Relaxed point defects in Co2Sn3Se3 (R-3)

Each is one defect in a periodic cell, named by the atoms that it adds and removes. Nearby atoms may have rearranged, and its site needn't be the most stable one. Unless it was free, the lattice is the bulk crystal's, which may come from another functional.

Sn in place of one Se atom (Co32Se47Sn49, charge -2), relaxed in r2SCAN:
128
Lattice="0 0 -15.0777 -12.3552 7.1333 -5.0259 12.3552 7.1333 -5.0259" pbc="T T T"
Co -3.068 12.462 -23.742
Se -0.938 12.41 -22.624
Se 3.121 11.346 -21.682
Sn -0.965 10.039 -20.96
Sn -7.147 8.931 -20.2
Sn 5.212 8.934 -20.206
Sn -4.144 10.759 -20.194
Sn 1.065 12.54 -20.007
Sn -2.992 7.743 -19.236
Sn 9.363 7.752 -19.247
Sn 2.03 9.422 -19.239
Co -3.075 5.32 -18.725
Co -9.254 5.376 -18.722
Co 3.101 5.383 -18.726
Co -0.032 10.705 -18.726
Co 6.144 10.694 -18.73
Se -7.151 6.546 -18.534
Se 5.206 6.546 -18.531
Se -2.083 11.965 -18.531
Se -0.942 5.275 -17.584
Se -10.261 7.239 -17.591
Se 2.084 7.256 -17.613
Se -1.144 8.899 -17.612
Se -5.033 8.957 -17.589
Se 7.305 8.965 -17.581
Se 4.087 10.576 -17.562
Se 3.122 4.212 -16.66
Se -4.113 5.89 -16.679
Se 8.264 5.896 -16.652
Se 0.964 11.295 -16.651
Co -6.15 7.143 -16.47
Co 6.206 7.141 -16.459
Co -0.005 7.165 -16.47
Co -12.35 7.13 -16.439
Co 3.073 12.452 -16.449
Sn -0.991 2.868 -15.876
Sn -8.202 8.411 -15.926
Sn 4.137 8.409 -15.939
Sn -3.191 10.094 -15.943
Sn -7.21 5.291 -15.178
Sn 5.109 5.297 -15.174
Sn -0.974 12.492 -15.174
Sn -4.113 3.625 -15.134
Sn 0.984 5.396 -14.96
Sn -2.043 7.112 -14.99
Sn 10.327 7.108 -14.989
Sn 0.957 8.908 -14.984
Sn 2.078 2.253 -14.237
Sn -5.206 7.815 -14.223
Sn 7.137 7.812 -14.22
Sn 3.179 11.303 -14.216
Co 0.067 3.479 -13.686
Co 6.186 3.573 -13.712
Co -9.251 8.886 -13.688
Co 3.098 8.881 -13.69
Co -3.095 9.005 -13.703
Se -9.285 6.484 -13.49
Se 3.041 6.474 -13.502
Se -0.978 10.123 -13.503
Sn -2.056 4.79 -13.433
Se -1.138 1.754 -12.567
Se 7.118 5.441 -12.56
Se -7.117 8.837 -12.568
Se 5.23 8.832 -12.57
Se -4.11 10.842 -12.564
Se 1.143 12.524 -12.555
Se 4.121 3.443 -12.533
Se -5.245 5.44 -12.54
Se 0.97 4.139 -11.614
Se -3.103 7.799 -11.617
Se 9.29 7.79 -11.624
Se 2.078 9.452 -11.624
Co 3.074 5.312 -11.429
Co 9.243 5.388 -11.44
Co 0.026 10.707 -11.433
Co 6.166 10.694 -11.4
Co -3.196 5.426 -11.313
Sn -3.227 2.999 -10.899
Sn -7.138 6.464 -10.905
Sn 5.207 6.46 -10.916
Sn -2.037 11.986 -10.912
Sn -1.003 5.371 -10.159
Sn -10.327 7.187 -10.144
Sn 2.014 7.173 -10.15
Sn -1.079 8.87 -10.145
Sn 0.971 1.785 -9.96
Sn -5.133 8.966 -9.959
Sn 4.141 10.645 -9.952
Sn 7.228 8.966 -9.947
Sn 3.181 4.17 -9.192
Sn 8.2 5.85 -9.193
Sn 0.96 11.376 -9.192
Sn -4.179 5.855 -9.111
Co -3.087 1.825 -8.665
Co -0.01 7.141 -8.689
Co 6.132 7.123 -8.671
Co -6.232 7.143 -8.644
Se -0.973 2.977 -8.477
Se -8.273 8.387 -8.491
Se 4.076 8.371 -8.477
Se -3.123 10.055 -8.465
Se -4.1 3.683 -7.508
Se -7.327 5.311 -7.539
Se 5.022 5.313 -7.545
Se 1.137 5.392 -7.536
Se -2.071 7.023 -7.493
Se 10.272 6.998 -7.537
Se 0.932 9.007 -7.533
Se 2.084 2.324 -6.599
Se -5.21 7.729 -6.589
Se 7.136 7.711 -6.607
Co 0.033 3.573 -6.407
Co 6.168 3.578 -6.385
Co -3.1 8.893 -6.394
Co 3.063 8.948 -6.411
Co 9.228 8.856 -6.427
Sn -2.02 4.853 -5.873
Sn -9.36 6.527 -5.884
Sn 2.984 6.529 -5.882
Sn -1.056 1.739 -5.11
Sn 4.142 3.521 -4.935
Sn -5.214 5.344 -4.92
Sn 7.144 5.352 -4.928
Sn 0.956 4.237 -4.147
Co 0.001 0 -3.664
Se -3.121 2.914 -3.442
Se 0.939 1.874 -2.499
Co 3.095 1.805 -1.406
